Relaxed crystal structures

Li3Ba2NbN4 (C2/c), relaxed in r2SCANh:
{"group": "C2/c", "cell": {"a": 11.229, "b": 5.643, "c": 11.032, "beta": 118.75}, "sites": [["Li", "4e", 0, 0.1147, 0.25], ["Li", "8f", 0.1777, 0.208, 0.5439], ["Ba", "8f", 0.1517, 0.2819, 0.1113], ["Nb", "4e", 0, 0.6356, 0.25], ["N", "8f", 0.0775, 0.1616, 0.6624], ["N", "8f", 0.1375, 0.4285, 0.3871]]}

BaMg2Sb2 (P-3m1), relaxed in r2SCANh:
{"group": "P-3m1", "cell": {"a": 4.784, "c": 8.189}, "sites": [["Ba", "1a", 0, 0, 0], ["Mg", "2d", "1/3", "2/3", 0.6232], ["Sb", "2d", "1/3", "2/3", 0.2696]]}

BaMg2N2 (P-3m1), relaxed in r2SCANh:
{"group": "P-3m1", "cell": {"a": 3.672, "c": 6.684}, "sites": [["Ba", "1a", 0, 0, 0], ["Mg", "2d", "1/3", "2/3", 0.6222], ["N", "2d", "1/3", "2/3", 0.2942]]}

BaCa2N2 (P-3m1), relaxed in r2SCANh:
{"group": "P-3m1", "cell": {"a": 4.066, "c": 6.96}, "sites": [["Ba", "1a", 0, 0, 0], ["Ca", "2d", "1/3", "2/3", 0.6389], ["N", "2d", "1/3", "2/3", 0.2731]]}

Na3Ba2NbN4 (C2/c), relaxed in r2SCANh:
{"group": "C2/c", "cell": {"a": 11.911, "b": 5.964, "c": 11.644, "beta": 121.6}, "sites": [["Na", "4e", 0, 0.1904, 0.25], ["Na", "8f", 0.1481, 0.1628, 0.5177], ["Ba", "8f", 0.17, 0.3091, 0.1168], ["Nb", "4e", 0, 0.6929, 0.25], ["N", "8f", 0.076, 0.115, 0.6716], ["N", "8f", 0.1406, 0.505, 0.3906]]}

Li4Ba3Ge2N6 (C2/m), relaxed in r2SCANh:
{"group": "C2/m", "cell": {"a": 6.509, "b": 9.88, "c": 6.558, "beta": 89.58}, "sites": [["Ba", "2d", 0, 0.5, 0.5], ["Ba", "4g", 0, 0.3064, 0], ["Ge", "4i", 0.1032, 0, 0.1827], ["Li", "8j", 0.1369, 0.1803, 0.614], ["N", "4i", 0.1836, 0, 0.8845], ["N", "8j", 0.1871, 0.157, 0.3098]]}

Li4Ba3Sn2N6 (C2/m), relaxed in r2SCANh:
{"group": "C2/m", "cell": {"a": 6.456, "b": 10.671, "c": 6.813, "beta": 87.32}, "sites": [["Ba", "2d", 0, 0.5, 0.5], ["Ba", "4g", 0, 0.3101, 0], ["Sn", "4i", 0.0973, 0, 0.1935], ["Li", "8j", 0.1317, 0.1942, 0.6064], ["N", "4i", 0.2165, 0, 0.8835], ["N", "8j", 0.1924, 0.1634, 0.3165]]}

Li4Ba3Ti2N6 (C2/m), relaxed in r2SCANh:
{"group": "C2/m", "cell": {"a": 6.498, "b": 10.235, "c": 6.653, "beta": 88.32}, "sites": [["Ba", "2d", 0, 0.5, 0.5], ["Ba", "4g", 0, 0.3063, 0], ["Ti", "4i", 0.0965, 0, 0.1837], ["Li", "8j", 0.1369, 0.1863, 0.6073], ["N", "4i", 0.1911, 0, 0.893], ["N", "8j", 0.1866, 0.1556, 0.3085]]}

Li4Ba3Ti2N6 (P21/c), relaxed in r2SCANh:
{"group": "P2_1/c", "cell": {"a": 6.327, "b": 11.082, "c": 6.375, "beta": 88.21}, "sites": [["Ba", "2a", 0, 0, 0], ["Ba", "4e", 0.0756, 0.3339, -0.0206], ["Ti", "4e", 0.6009, 0.3245, 0.2802], ["Li", "4e", 0.6105, 1.0172, 0.3563], ["Li", "4e", 0.588, 0.6067, 0.3912], ["N", "4e", 0.3065, 0.3536, 0.3094], ["N", "4e", 0.6913, 0.308, 0.5834], ["N", "4e", 0.7115, 0.474, 0.1769]]}

Li4Ba3Ti2N6 (Pnnm), relaxed in r2SCANh:
{"group": "Pnnm", "cell": {"a": 6.415, "b": 7.719, "c": 10.229}, "sites": [["Ba", "2b", 0, 0, 0.5], ["Ba", "4f", 0, 0.5, 0.2986], ["Ti", "4g", 0.1214, 0.1522, 0], ["Li", "8h", 0.1123, 0.8194, 0.1907], ["N", "4g", 0.1787, 0.8976, 0], ["N", "8h", 0.2108, 0.2597, 0.156]]}
